Relaxed surfaces of CaRu47Re8 (P-6m2)

Miller indices refer to the conventional cell with roughly a = 5.4 Å, c = 30.3 Å. A slab's termination, or an adsorbate's site, needn't be the most stable one. Unless it was free, the lattice is the bulk crystal's, which may come from another functional.

A (0001) slab with Ca2Re8Ru44 beyond the crystal's formula (Ca3Re16Ru91), relaxed in r2SCAN:
110
Lattice="5.4401 0 0 -2.7201 4.7113 0 0 0 75.266" pbc="T T F"
Ca 0 0 7.48
Ru 1.414 0.816 9.808
Ru 4.026 0.816 9.808
Ru 0 3.141 9.777
Ru 2.72 3.078 9.808
Re 0 0 11.829
Ru -1.337 2.369 11.88
Ru 1.337 2.369 11.88
Ru 0 4.685 11.88
Ru 1.344 0.776 13.993
Ru 4.096 0.776 13.993
Re 0 3.141 14.027
Ru 2.72 3.159 13.993
Ru 0 0 16.157
Ru 2.72 0.008 16.16
Ru 1.367 2.352 16.16
Ru 4.074 2.352 16.16
Ru 1.345 0.777 18.3
Ru 4.095 0.777 18.3
Re 0 3.141 18.284
Ru 2.72 3.158 18.3
Re 0 0 20.443
Ru -1.346 2.364 20.419
Ru 1.346 2.364 20.419
Ru 0 4.695 20.419
Ru 1.366 0.789 22.572
Ru 4.074 0.789 22.572
Ru 0 3.141 22.574
Ru 2.72 3.134 22.572
Re 0 0 24.703
Ru -1.346 2.364 24.717
Ru 1.346 2.364 24.717
Ru 0 4.695 24.717
Ru 1.347 0.778 26.836
Ru 4.093 0.778 26.836
Ru 2.72 3.156 26.836
Re 0 3.141 26.863
Ru 0 0 28.996
Ru 2.72 0.008 28.984
Ru 1.367 2.352 28.984
Ru 4.073 2.352 28.984
Ru 1.347 0.777 31.131
Ru 4.093 0.777 31.131
Re 0 3.141 31.139
Ru 2.72 3.156 31.131
Ru -1.346 2.364 33.242
Ru 1.346 2.364 33.242
Ru 0 4.696 33.242
Re 0 0 33.311
Ru 1.402 0.81 35.357
Ru 4.038 0.81 35.357
Ru 2.72 3.092 35.357
Ru 0 3.141 35.506
Ca 0 0 37.633
Ru -1.356 2.358 37.633
Ru 1.356 2.358 37.633
Ru 0 4.707 37.633
Ru 0 3.141 39.76
Ru 1.402 0.81 39.909
Ru 4.038 0.81 39.909
Ru 2.72 3.092 39.909
Re 0 0 41.955
Ru -1.346 2.364 42.024
Ru 1.346 2.364 42.024
Ru 0 4.696 42.024
Ru 1.347 0.777 44.135
Ru 4.093 0.777 44.135
Re 0 3.141 44.127
Ru 2.72 3.156 44.135
Ru 0 0 46.27
Ru 2.72 0.008 46.282
Ru 1.367 2.352 46.282
Ru 4.073 2.352 46.282
Ru 1.347 0.778 48.43
Ru 4.093 0.778 48.43
Re 0 3.141 48.403
Ru 2.72 3.156 48.43
Ru -1.346 2.364 50.549
Ru 1.346 2.364 50.549
Ru 0 4.695 50.549
Re 0 0 50.563
Ru 1.366 0.789 52.694
Ru 4.074 0.789 52.694
Ru 0 3.141 52.692
Ru 2.72 3.134 52.694
Re 0 0 54.823
Ru -1.346 2.364 54.847
Ru 1.346 2.364 54.847
Ru 0 4.695 54.847
Ru 1.345 0.777 56.966
Ru 4.095 0.777 56.966
Re 0 3.141 56.982
Ru 2.72 3.158 56.966
Ru 0 0 59.109
Ru 2.72 0.008 59.106
Ru 1.367 2.352 59.106
Ru 4.074 2.352 59.106
Re 0 3.141 61.239
Ru 1.344 0.776 61.273
Ru 4.096 0.776 61.273
Ru 2.72 3.159 61.273
Re 0 0 63.437
Ru -1.337 2.369 63.387
Ru 1.337 2.369 63.387
Ru 0 4.685 63.387
Ru 1.414 0.816 65.458
Ru 4.026 0.816 65.458
Ru 0 3.141 65.489
Ru 2.72 3.078 65.458
Ca 0 0 67.786
